Relaxed surfaces of LaFe2Ge2 (I4/mmm)

Miller indices refer to the conventional cell with roughly a = 4.1 Å, c = 10.9 Å. A slab's termination, or an adsorbate's site, needn't be the most stable one. Unless it was free, the lattice is the bulk crystal's, which may come from another functional.

A (001) slab (12 Fe, 12 Ge and 6 La atoms, net moment 33.4 μB), relaxed in r2SCAN:
30
Lattice="5.7777 0 0 0 5.7777 0 0 0 32.104" pbc="T T F"
La 0 0 8.061
Ge 0 2.889 8.869
Ge 2.889 0 9.391
Fe 1.296 1.572 10.556
Fe 4.482 1.572 10.556
Fe 1.296 4.206 10.556
Fe 4.482 4.206 10.556
Ge 2.889 2.889 11.934
Ge 0 0 12.018
La 2.889 0 13.248
La 0 2.889 13.347
Ge 2.889 2.889 14.593
Ge 0 0 14.688
Fe 1.506 1.444 16.052
Fe 4.272 1.444 16.052
Fe 1.506 4.333 16.052
Fe 4.272 4.333 16.052
Ge 0 2.889 17.416
Ge 2.889 0 17.511
La 0 0 18.757
La 2.889 2.889 18.856
Ge 0 2.889 20.086
Ge 2.889 0 20.17
Fe 1.296 1.317 21.548
Fe 4.482 1.317 21.548
Fe 1.296 4.461 21.548
Fe 4.482 4.461 21.548
Ge 2.889 2.889 22.713
Ge 0 0 23.235
La 0 2.889 24.043

A (001) slab (6 Fe, 6 Ge and 3 La atoms, net moment 15.6 μB), relaxed in r2SCAN with the first 5 atoms held:
15
Lattice="4.0855 0 0 0 4.0855 0 0 0 30.7727" pbc="T T F"
Ge 2.043 2.043 13.308
Fe 2.043 0 14.721
Fe 0 2.043 14.721
Ge 0 0 16.134
La 2.043 2.043 17.465
Ge 0 0 8.057
Fe 2.043 0 9.263
Fe 0 2.043 9.263
Ge 2.043 2.043 10.601
La 0 0 11.975
Ge 0 0 18.794
Fe 2.043 0 20.233
Fe 0 2.043 20.233
Ge 2.043 2.043 21.726
La 0 0 22.723

A (103) slab (8 Fe, 8 Ge and 4 La atoms, net moment 21.8 μB), relaxed in r2SCAN:
20
Lattice="4.0855 0 0 -2.0427 8.2263 0 0 0 25.1793" pbc="T T F"
Ge 0 7.317 7.965
Fe 2.043 1.414 8.383
La 2.043 5.106 8.412
Ge 0 2.703 8.731
Fe 0 0.152 9.187
Fe 0 7.153 10.431
Ge 0 4.64 10.792
La 2.043 2.186 11.274
Ge 2.043 7.902 11.617
Fe 2.043 5.416 11.958
Fe 0 4.046 13.221
Ge 0 1.559 13.562
La 0 7.276 13.905
Ge 2.043 4.822 14.387
Fe 2.043 2.309 14.748
Fe 0 1.084 15.993
Ge 2.043 6.759 16.448
La 0 4.356 16.768
Fe 0 8.048 16.796
Ge 2.043 2.145 17.214

A (104) slab (20 Fe, 20 Ge and 10 La atoms, net moment 53.1 μB), relaxed in r2SCAN with the first 15 atoms held:
50
Lattice="4.0855 0 0 0 19.6857 0 0 0 27.0971" pbc="T T F"
Fe 2.043 7.981 12.41
Ge 2.043 10.465 12.443
La 0 12.903 12.41
Ge 2.043 15.341 12.376
Fe 2.043 17.824 12.41
La 2.043 1.364 13.549
Ge 0 3.802 13.515
Fe 0 6.286 13.549
Fe 0 16.128 13.549
Ge 0 18.612 13.582
Fe 2.043 4.59 14.688
Ge 2.043 7.073 14.721
La 0 9.511 14.688
Ge 2.043 11.949 14.654
Fe 2.043 14.433 14.688
Ge 2.043 2.219 7.729
La 0 0.081 7.981
Fe 2.043 4.485 8.338
Ge 0 5.69 8.903
La 2.043 8.113 8.947
Ge 0 10.39 8.884
Fe 0 3.105 9.029
Fe 0 12.687 9.44
Ge 2.043 13.881 10.024
Ge 2.043 18.682 10.021
Fe 2.043 1.553 10.149
Fe 2.043 11.293 10.128
La 0 16.3 10.189
Ge 0 7.21 11.215
La 2.043 4.779 11.323
Fe 0 9.694 11.264
Fe 0 19.504 11.254
Ge 0 2.302 11.354
Ge 0 0.464 15.841
Fe 0 12.688 15.847
La 2.043 17.641 15.822
Fe 0 2.994 15.859
Ge 0 15.182 15.888
Fe 2.043 1.556 16.674
La 0 6.136 17.015
Fe 2.043 11.101 16.963
Ge 2.043 3.882 17.097
Ge 2.043 8.534 17.054
Fe 0 9.701 17.663
Fe 0 19.106 18.054
Ge 0 11.98 18.22
La 2.043 14.213 18.155
Ge 0 16.601 18.231
Ge 2.043 0.453 18.78
Fe 2.043 17.75 18.818

A (105) slab (24 Fe, 24 Ge and 12 La atoms, net moment 63.5 μB), relaxed in r2SCAN:
60
Lattice="4.0855 0 0 0 23.1893 0 0 0 27.2424" pbc="T T F"
La 0 0.121 7.908
Ge 2.043 2.257 7.879
Ge 0 13.832 8.535
Fe 0 16.226 8.739
Fe 2.043 4.42 8.781
Fe 0 2.98 9.296
Fe 2.043 14.8 9.336
Ge 0 5.565 9.423
Ge 2.043 17.319 9.436
La 2.043 7.979 9.648
Ge 0 10.246 9.715
La 0 19.69 9.835
Ge 2.043 22.073 9.846
Fe 2.043 1.418 10.245
Fe 0 12.475 10.493
Fe 2.043 10.98 11.124
Fe 0 22.729 11.174
Ge 2.043 13.496 11.433
Ge 0 1.992 11.55
La 0 15.993 11.724
La 2.043 4.457 11.766
Ge 0 6.935 11.843
Ge 2.043 18.454 11.904
Fe 0 9.432 12.058
Fe 2.043 20.959 12.116
Fe 0 19.122 13.142
Fe 2.043 7.388 13.174
Ge 2.043 9.882 13.373
Ge 0 21.588 13.391
La 2.043 0.836 13.609
La 0 12.354 13.633
Ge 0 3.309 13.87
Ge 2.043 14.793 13.851
Fe 0 5.803 14.069
Fe 2.043 17.259 14.1
Fe 0 15.422 15.126
Fe 2.043 3.759 15.185
Ge 0 17.926 15.338
Ge 2.043 6.256 15.399
La 0 8.734 15.476
La 2.043 20.387 15.518
Ge 2.043 11.199 15.693
Ge 0 22.884 15.81
Fe 0 2.211 16.119
Fe 2.043 13.651 16.068
Fe 2.043 0.716 16.749
Fe 0 11.773 16.997
Ge 0 14.308 17.396
La 2.043 16.691 17.407
Ge 2.043 2.945 17.528
La 0 5.212 17.595
Ge 2.043 7.626 17.819
Ge 0 19.062 17.806
Fe 2.043 10.211 17.946
Fe 0 21.58 17.906
Fe 0 8.771 18.462
Fe 2.043 20.155 18.504
Ge 2.043 22.548 18.707
La 2.043 13.07 19.335
Ge 0 10.934 19.363
